Relaxed structures from a DFT study of B on Ge's site at the 90° Shockley partial in Ge (Fd-3m)

They can include metastable forms and reference structures, such as a clean host or a free molecule. Learned potentials proposed many of the starting structures, and made any amorphous part.

The defect in the dipole's cell (BGe575, charge -1), relaxed in r2SCAN:
576
Lattice="19.6782 -19.7375 0.0104 21.9969 19.7375 -0.0297 0 0 16.0607" pbc="T T T"
Ge 20.489 -16.853 0.018
Ge 22.774 -16.018 0.014
Ge 15.725 -13.579 0.024
Ge 22.689 -13.56 0.01
Ge 18.04 -12.743 0.015
Ge 24.969 -12.694 0.007
Ge 11.021 -10.351 0.037
Ge 18.016 -10.276 0.011
Ge 24.946 -10.251 0.003
Ge 20.338 -9.452 0.009
Ge 20.375 -6.989 0.008
Ge 27.27 -6.992 -0.006
Ge 8.614 -6.153 0.011
Ge 15.73 -6.167 0.004
Ge 22.701 -6.162 0.004
Ge 29.576 -6.189 0.016
Ge 8.527 -3.675 -0.002
Ge 15.835 -3.695 0.003
Ge 22.813 -3.699 0.005
Ge 29.613 -3.744 0.025
Ge 3.824 -2.877 0.021
Ge 18.209 -2.882 0.002
Ge 25.147 -2.871 -0.004
Ge 18.527 -0.428 0.009
Ge 1.118 0.418 0.034
Ge 20.863 0.418 -0.011
Ge 7.667 2.916 -0.005
Ge 21.161 2.871 0.001
Ge 14.358 3.018 0.016
Ge 23.511 3.702 0
Ge 37.733 3.692 0.029
Ge 16.662 3.764 0.002
Ge 30.669 6.073 0.015
Ge 16.722 6.201 0.005
Ge 23.616 6.164 -0.001
Ge 33.032 6.863 0.043
Ge 19.028 7.007 -0.002
Ge 25.959 6.972 0.003
Ge 25.985 9.442 -0.002
Ge 12.158 9.458 -0.015
Ge 19.047 9.456 0
Ge 14.457 10.256 0.021
Ge 21.35 10.285 -0.007
Ge 28.32 10.254 0.012
Ge 21.311 12.744 -0.008
Ge 28.29 12.733 -0.004
Ge 16.719 13.507 -0.018
Ge 23.616 13.567 -0.011
Ge 23.516 16.028 -0.012
Ge 18.88 16.858 -0.011
Ge 31.919 -2.979 0.15
Ge 3.485 -0.413 0.083
Ge 7.946 0.447 0.072
Ge 30.704 3.575 0.099
Ge 14.432 12.688 0.055
Ge 35.364 2.914 0.248
Ge 13.926 0.64 0.275
Ge 32.482 -0.641 0.683
Ge 11.604 0.647 1.304
Ge 34.786 -0.651 1.723
Ge 11.041 3 1.841
Ge 12.198 -6.09 1.943
Ge 12.233 -3.583 1.875
Ge 24.352 0.408 1.936
Ge 8.712 7.066 1.937
Ge 17.024 -16.839 2.023
Ge 19.323 -16.013 2.024
Ge 19.229 -13.556 2.018
Ge 26.12 -13.528 1.999
Ge 14.451 -12.859 2.019
Ge 21.532 -12.731 2.015
Ge 14.482 -10.348 2.011
Ge 21.503 -10.273 2.012
Ge 28.375 -10.249 1.982
Ge 9.846 -9.454 2.026
Ge 16.821 -9.488 2.02
Ge 30.688 -9.495 2.001
Ge 23.807 -9.435 2.012
Ge 30.682 -7.076 2.007
Ge 16.868 -7.002 2.022
Ge 23.841 -6.981 2.011
Ge 9.846 -6.941 2.013
Ge 19.215 -6.179 2.017
Ge 26.152 -6.157 2.003
Ge 5.03 -3.69 2.034
Ge 19.329 -3.708 2.021
Ge 26.257 -3.699 2.005
Ge 35.218 -3.03 2.007
Ge 21.68 -2.876 2.009
Ge 28.573 -2.882 2.042
Ge 7.353 -2.83 2.043
Ge 14.679 -2.82 1.987
Ge 21.977 -0.42 1.989
Ge 28.873 -0.41 1.963
Ge 17.495 0.423 2.038
Ge 39.358 0.435 1.989
Ge 4.255 2.886 2.015
Ge 17.722 2.88 2.015
Ge 24.675 2.862 1.993
Ge 27.073 3.643 1.989
B 34.217 3.562 2.014
Ge 20.046 3.705 2.01
Ge 6.501 3.767 1.981
Ge 13.271 3.897 1.997
Ge 34.168 5.763 1.997
Ge 27.141 6.126 1.996
Ge 20.148 6.163 2.006
Ge 13.298 6.303 2.01
Ge 29.507 6.91 2.038
Ge 15.608 7.035 2.013
Ge 22.469 6.995 2.004
Ge 29.512 9.415 2.015
Ge 15.61 9.463 2.024
Ge 22.499 9.458 2.004
Ge 17.903 10.282 2.008
Ge 24.822 10.28 2.002
Ge 17.863 12.726 2.006
Ge 24.793 12.747 2
Ge 20.147 13.565 2
Ge 27.115 13.578 2.003
Ge 20.04 16.018 1.991
Ge 22.322 16.852 1.993
Ge 22.003 19.314 2.004
Ge 32.968 -6.281 2.1
Ge 15.18 -0.388 2.085
Ge 4.662 0.434 2.089
Ge 32.044 2.865 2.111
Ge 32.952 -3.859 2.157
Ge 7.079 -0.358 2.197
Ge 31.178 0.456 2.416
Ge 11.74 -0.36 3.609
Ge 35.334 2.914 3.747
Ge 35.713 0.421 3.79
Ge 11.13 -2.769 3.909
Ge 38.135 -0.412 3.925
Ge 27.687 0.393 3.927
Ge 9.883 3.853 3.862
Ge 9.87 6.277 3.921
Ge 20.499 -16.848 4.03
Ge 22.78 -16.01 4.032
Ge 15.717 -13.598 4.01
Ge 22.686 -13.559 4.023
Ge 18.035 -12.757 4.022
Ge 24.974 -12.728 4.017
Ge 11.018 -10.356 4.01
Ge 18.016 -10.291 4.02
Ge 24.939 -10.283 4.015
Ge 20.338 -9.463 4.019
Ge 27.231 -9.462 3.997
Ge 13.332 -9.446 4.004
Ge 20.378 -7 4.018
Ge 27.238 -7.033 4.008
Ge 13.35 -6.938 3.984
Ge 29.548 -6.299 4.011
Ge 22.698 -6.165 4.016
Ge 8.684 -6.065 4.03
Ge 15.711 -6.138 4.026
Ge 29.58 -3.893 4.023
Ge 36.33 -3.771 4.042
Ge 15.79 -3.655 4.034
Ge 22.81 -3.707 4.011
Ge 8.669 -3.541 4.023
Ge 3.794 -2.887 4.031
Ge 18.185 -2.866 4.029
Ge 25.133 -2.878 4.006
Ge 3.467 -0.423 4.037
Ge 25.371 -0.421 3.98
Ge 1.14 0.427 4.01
Ge 20.881 0.416 4.032
Ge 28.224 2.817 4.014
Ge 14.294 2.907 3.982
Ge 21.174 2.872 4.013
Ge 7.616 3.015 4.015
Ge 16.608 3.711 4.018
Ge 23.526 3.699 4
Ge 37.721 3.67 3.959
Ge 16.699 6.165 4.019
Ge 23.628 6.167 4.005
Ge 33.029 6.855 3.962
Ge 19.01 6.984 4.012
Ge 25.975 6.978 3.999
Ge 12.158 7.072 4.014
Ge 19.036 9.436 4.011
Ge 12.152 9.491 4.021
Ge 26.004 9.458 4.003
Ge 14.465 10.246 4.041
Ge 21.339 10.273 4.011
Ge 28.345 10.289 4.011
Ge 21.301 12.732 4.007
Ge 28.338 12.787 4.005
Ge 16.717 13.525 4.025
Ge 23.605 13.555 4.005
Ge 23.496 16.013 3.999
Ge 18.887 16.869 3.994
Ge 18.507 -0.412 4.085
Ge 14.035 0.444 4.063
Ge 30.697 3.563 4.086
Ge 30.663 6.066 4.08
Ge 14.447 12.668 4.074
Ge 31.806 -2.989 4.176
Ge 8.046 0.626 4.301
Ge 31.259 -0.627 4.7
Ge 10.357 0.638 5.342
Ge 28.937 -0.635 5.74
Ge 34.898 -0.415 5.933
Ge 39.328 0.415 5.933
Ge 10.918 2.98 5.871
Ge 16.965 -16.861 6.006
Ge 19.281 -16.032 6.024
Ge 19.213 -13.571 6.032
Ge 26.119 -13.511 6.039
Ge 14.545 -12.752 6.019
Ge 21.519 -12.746 6.032
Ge 14.524 -10.273 6.012
Ge 21.488 -10.287 6.029
Ge 28.385 -10.256 6
Ge 9.849 -9.473 6.022
Ge 16.856 -9.452 6.025
Ge 23.793 -9.458 6.022
Ge 30.684 -9.457 6.036
Ge 9.848 -6.959 6.028
Ge 16.891 -6.982 6.022
Ge 23.818 -7.009 6.024
Ge 30.682 -7.035 6.043
Ge 19.233 -6.168 6.024
Ge 26.124 -6.2 6.016
Ge 12.192 -6.1 6.008
Ge 26.191 -3.763 6.018
Ge 5.012 -3.712 6.028
Ge 19.347 -3.706 6.023
Ge 12.22 -3.594 5.984
Ge 28.495 -3.012 6.003
Ge 21.696 -2.872 6.02
Ge 35.171 -2.893 6.018
Ge 7.315 -2.827 6.019
Ge 21.997 -0.42 6.031
Ge 24.335 0.426 6.009
Ge 4.261 2.899 6.028
Ge 17.71 2.873 6.027
Ge 24.662 2.878 6.013
Ge 13.231 3.742 5.998
Ge 20.043 3.698 6.018
Ge 27.045 3.683 6.002
Ge 34.32 3.656 5.951
Ge 6.513 3.792 6.043
Ge 34.221 6.128 6.006
Ge 13.266 6.188 6.006
Ge 20.146 6.16 6.019
Ge 27.121 6.154 6.018
Ge 8.729 7.047 5.956
Ge 15.574 6.99 6.028
Ge 22.472 6.984 6.014
Ge 29.475 6.956 6.046
Ge 15.593 9.43 6.045
Ge 22.499 9.448 6.015
Ge 29.502 9.443 6.027
Ge 17.895 10.249 6.021
Ge 24.823 10.265 6.013
Ge 17.867 12.692 6.017
Ge 24.787 12.733 6.009
Ge 20.144 13.564 6.011
Ge 27.107 13.559 6.011
Ge 20.047 16.024 6.004
Ge 22.331 16.856 6.007
Ge 22.02 19.324 5.978
Ge 32.98 -6.255 6.085
Ge 32.958 -3.829 6.137
Ge 14.634 -2.818 6.067
Ge 6.799 -0.388 6.13
Ge 4.495 0.431 6.068
Ge 17.325 0.428 6.094
Ge 31.997 2.813 6.129
Ge 14.897 -0.349 6.202
Ge 32.617 0.4 6.436
Ge 10.225 -0.393 7.622
Ge 27.96 0.346 7.846
Ge 10.85 -2.807 7.916
Ge 36.036 0.39 7.923
Ge 9.884 3.84 7.913
Ge 20.478 -16.854 8.037
Ge 22.765 -16.02 8.04
Ge 15.727 -13.564 8.038
Ge 22.687 -13.561 8.039
Ge 18.045 -12.738 8.043
Ge 24.967 -12.695 8.037
Ge 11.009 -10.306 8.046
Ge 18.018 -10.271 8.039
Ge 24.945 -10.251 8.033
Ge 13.345 -9.46 8.023
Ge 20.341 -9.451 8.037
Ge 27.247 -9.432 8.008
Ge 13.378 -6.971 8
Ge 20.376 -6.988 8.038
Ge 27.27 -6.991 8.024
Ge 8.616 -6.156 8.035
Ge 15.732 -6.162 8.032
Ge 22.701 -6.162 8.033
Ge 29.577 -6.187 8.046
Ge 36.317 -3.782 8.004
Ge 8.528 -3.677 8.026
Ge 15.836 -3.691 8.032
Ge 22.811 -3.7 8.033
Ge 18.21 -2.879 8.031
Ge 25.143 -2.874 8.023
Ge 18.529 -0.426 8.038
Ge 25.532 -0.429 7.956
Ge 38.337 -0.429 7.985
Ge 20.865 0.418 8.017
Ge 28.221 2.814 7.985
Ge 35.514 2.827 8.001
Ge 7.665 2.916 8.027
Ge 21.166 2.871 8.027
Ge 14.36 3.018 8.047
Ge 23.517 3.702 8.023
Ge 37.815 3.707 8.022
Ge 16.664 3.764 8.034
Ge 30.653 6.087 8.044
Ge 16.723 6.201 8.036
Ge 23.616 6.164 8.027
Ge 9.862 6.263 7.965
Ge 33.003 6.927 8.016
Ge 12.162 7.038 8.008
Ge 19.029 7.007 8.029
Ge 25.959 6.971 8.028
Ge 25.985 9.441 8.026
Ge 12.158 9.459 8.015
Ge 19.047 9.456 8.032
Ge 21.351 10.285 8.023
Ge 28.32 10.256 8.037
Ge 21.311 12.743 8.02
Ge 28.29 12.735 8.025
Ge 16.717 13.518 8.012
Ge 23.617 13.566 8.019
Ge 23.516 16.027 8.016
Ge 18.892 16.841 8.014
Ge 29.615 -3.741 8.053
Ge 3.824 -2.877 8.05
Ge 3.483 -0.413 8.111
Ge 1.114 0.417 8.059
Ge 7.945 0.447 8.103
Ge 30.63 3.585 8.065
Ge 14.457 10.259 8.051
Ge 14.432 12.693 8.084
Ge 31.925 -2.977 8.181
Ge 13.926 0.64 8.305
Ge 32.486 -0.635 8.71
Ge 11.605 0.647 9.334
Ge 34.793 -0.621 9.756
Ge 12.234 -3.581 9.905
Ge 11.041 3 9.871
Ge 19.226 -13.557 10.049
Ge 26.118 -13.528 10.029
Ge 14.502 -12.797 10.049
Ge 21.53 -12.733 10.045
Ge 14.5 -10.301 10.041
Ge 21.5 -10.275 10.042
Ge 28.375 -10.248 10.012
Ge 30.689 -9.492 10.031
Ge 23.804 -9.439 10.042
Ge 30.684 -7.073 10.038
Ge 23.835 -6.987 10.041
Ge 9.845 -6.934 10.043
Ge 19.221 -6.17 10.047
Ge 26.146 -6.167 10.033
Ge 12.199 -6.087 9.973
Ge 26.241 -3.713 10.035
Ge 35.222 -3.01 10.039
Ge 21.681 -2.874 10.039
Ge 14.68 -2.818 10.018
Ge 21.976 -0.418 10.019
Ge 28.814 -0.446 9.988
Ge 24.35 0.408 9.966
Ge 39.36 0.423 10.018
Ge 4.244 2.885 10.045
Ge 17.727 2.881 10.045
Ge 24.668 2.862 10.023
Ge 34.175 3.528 10.033
Ge 27.062 3.645 10.019
Ge 20.053 3.704 10.04
Ge 6.494 3.766 10.011
Ge 13.271 3.897 10.027
Ge 34.158 6.049 10.024
Ge 27.134 6.127 10.027
Ge 20.151 6.162 10.036
Ge 13.298 6.303 10.04
Ge 15.609 7.036 10.043
Ge 22.471 6.994 10.035
Ge 8.711 7.067 9.967
Ge 29.509 9.423 10.045
Ge 22.501 9.458 10.034
Ge 17.902 10.287 10.038
Ge 24.824 10.278 10.033
Ge 17.86 12.734 10.036
Ge 24.793 12.747 10.031
Ge 20.149 13.56 10.03
Ge 27.116 13.578 10.034
Ge 20.046 16.01 10.022
Ge 22.325 16.85 10.023
Ge 22.008 19.312 10.033
Ge 17.031 -16.851 10.053
Ge 19.325 -16.014 10.055
Ge 16.839 -9.465 10.05
Ge 9.842 -9.444 10.056
Ge 16.876 -6.985 10.052
Ge 32.971 -6.276 10.131
Ge 5.029 -3.69 10.065
Ge 19.331 -3.702 10.051
Ge 28.553 -2.908 10.071
Ge 7.354 -2.834 10.074
Ge 15.181 -0.386 10.115
Ge 4.658 0.433 10.119
Ge 17.497 0.423 10.069
Ge 31.715 2.767 10.144
Ge 29.496 6.918 10.069
Ge 15.611 9.465 10.054
Ge 32.958 -3.852 10.19
Ge 7.076 -0.36 10.227
Ge 31.106 0.358 10.446
Ge 11.741 -0.36 11.639
Ge 11.131 -2.77 11.941
Ge 35.756 0.361 11.866
Ge 9.881 3.853 11.891
Ge 24.971 -12.73 12.047
Ge 24.937 -10.285 12.046
Ge 27.23 -9.465 12.028
Ge 13.335 -9.435 12.042
Ge 20.377 -6.999 12.049
Ge 27.235 -7.037 12.039
Ge 13.351 -6.929 12.017
Ge 29.545 -6.303 12.043
Ge 22.697 -6.166 12.047
Ge 22.806 -3.708 12.043
Ge 25.128 -2.882 12.038
Ge 25.359 -0.425 12.015
Ge 38.167 -0.431 11.969
Ge 1.134 0.426 12.046
Ge 27.673 0.384 11.969
Ge 35.478 2.829 12.046
Ge 14.296 2.907 12.011
Ge 21.178 2.872 12.047
Ge 7.614 3.014 12.043
Ge 16.61 3.711 12.047
Ge 23.531 3.698 12.038
Ge 37.798 3.686 12.026
Ge 16.7 6.165 12.049
Ge 23.628 6.167 12.037
Ge 9.87 6.277 11.951
Ge 33.002 6.916 12.047
Ge 19.011 6.984 12.041
Ge 25.974 6.977 12.035
Ge 12.158 7.072 12.044
Ge 19.036 9.437 12.039
Ge 26.005 9.458 12.036
Ge 21.339 10.273 12.042
Ge 28.345 10.29 12.047
Ge 21.302 12.732 12.04
Ge 28.338 12.787 12.037
Ge 23.606 13.555 12.036
Ge 23.496 16.013 12.032
Ge 18.897 16.855 12.029
Ge 20.486 -16.849 12.072
Ge 22.771 -16.012 12.067
Ge 15.719 -13.583 12.056
Ge 22.683 -13.56 12.055
Ge 18.04 -12.752 12.056
Ge 11.008 -10.313 12.061
Ge 18.018 -10.285 12.053
Ge 20.34 -9.461 12.05
Ge 8.686 -6.069 12.066
Ge 15.714 -6.133 12.058
Ge 29.575 -3.898 12.056
Ge 36.329 -3.758 12.08
Ge 15.791 -3.65 12.065
Ge 8.669 -3.543 12.056
Ge 3.794 -2.887 12.063
Ge 18.187 -2.864 12.06
Ge 3.464 -0.422 12.07
Ge 18.508 -0.41 12.117
Ge 14.036 0.444 12.094
Ge 20.883 0.416 12.065
Ge 28.175 2.815 12.067
Ge 30.647 6.077 12.112
Ge 12.152 9.492 12.051
Ge 14.465 10.248 12.07
Ge 14.448 12.67 12.105
Ge 16.715 13.534 12.057
Ge 31.803 -2.999 12.211
Ge 30.617 3.573 12.183
Ge 8.045 0.625 12.33
Ge 31.246 -0.646 12.749
Ge 10.356 0.638 13.372
Ge 28.927 -0.64 13.781
Ge 10.918 2.98 13.899
Ge 14.524 -10.273 14.048
Ge 28.384 -10.257 14.031
Ge 26.122 -6.203 14.047
Ge 12.192 -6.1 14.043
Ge 12.221 -3.595 14.017
Ge 28.489 -3.019 14.037
Ge 34.905 -0.413 14.01
Ge 24.334 0.425 14.048
Ge 39.326 0.417 13.984
Ge 13.23 3.742 14.027
Ge 20.043 3.698 14.05
Ge 13.266 6.188 14.035
Ge 20.146 6.16 14.049
Ge 8.729 7.047 13.986
Ge 22.471 6.984 14.046
Ge 22.499 9.448 14.046
Ge 17.895 10.248 14.048
Ge 24.822 10.265 14.045
Ge 17.867 12.691 14.045
Ge 24.787 12.733 14.041
Ge 20.143 13.564 14.046
Ge 27.107 13.559 14.043
Ge 20.047 16.025 14.047
Ge 22.331 16.857 14.041
Ge 22.019 19.324 14.018
Ge 16.963 -16.861 14.093
Ge 19.28 -16.033 14.081
Ge 19.212 -13.571 14.069
Ge 26.119 -13.511 14.069
Ge 14.545 -12.752 14.068
Ge 21.518 -12.746 14.064
Ge 21.488 -10.288 14.062
Ge 9.85 -9.474 14.085
Ge 16.856 -9.452 14.058
Ge 23.792 -9.459 14.053
Ge 30.684 -9.457 14.067
Ge 9.848 -6.96 14.072
Ge 16.891 -6.982 14.054
Ge 23.817 -7.01 14.055
Ge 30.682 -7.035 14.075
Ge 32.981 -6.257 14.117
Ge 19.233 -6.169 14.056
Ge 26.187 -3.766 14.05
Ge 5.011 -3.712 14.059
Ge 19.347 -3.706 14.055
Ge 21.695 -2.873 14.054
Ge 35.174 -2.891 14.07
Ge 7.315 -2.827 14.051
Ge 14.634 -2.818 14.099
Ge 21.997 -0.42 14.066
Ge 4.494 0.431 14.1
Ge 17.325 0.428 14.126
Ge 4.261 2.899 14.059
Ge 17.71 2.873 14.058
Ge 24.661 2.877 14.059
Ge 27.044 3.683 14.069
Ge 34.321 3.657 14.131
Ge 6.513 3.791 14.073
Ge 34.221 6.128 14.055
Ge 27.121 6.153 14.055
Ge 15.574 6.989 14.058
Ge 29.476 6.955 14.092
Ge 15.593 9.43 14.074
Ge 29.503 9.442 14.063
Ge 32.96 -3.832 14.172
Ge 6.798 -0.388 14.16
Ge 14.897 -0.349 14.233
Ge 31.994 2.812 14.176
Ge 32.615 0.396 14.466
Ge 10.226 -0.393 15.651
Ge 10.85 -2.807 15.947
Ge 27.973 0.352 15.889
Ge 9.885 3.84 15.942
Ge 27.247 -9.432 16.039
Ge 13.376 -6.98 16.034
Ge 36.32 -3.798 16.04
Ge 25.541 -0.427 15.991
Ge 38.301 -0.406 16.03
Ge 36.002 0.47 16.005
Ge 28.268 2.815 16.038
Ge 9.863 6.262 15.995
Ge 12.162 7.036 16.038
Ge 13.342 -9.471 16.061
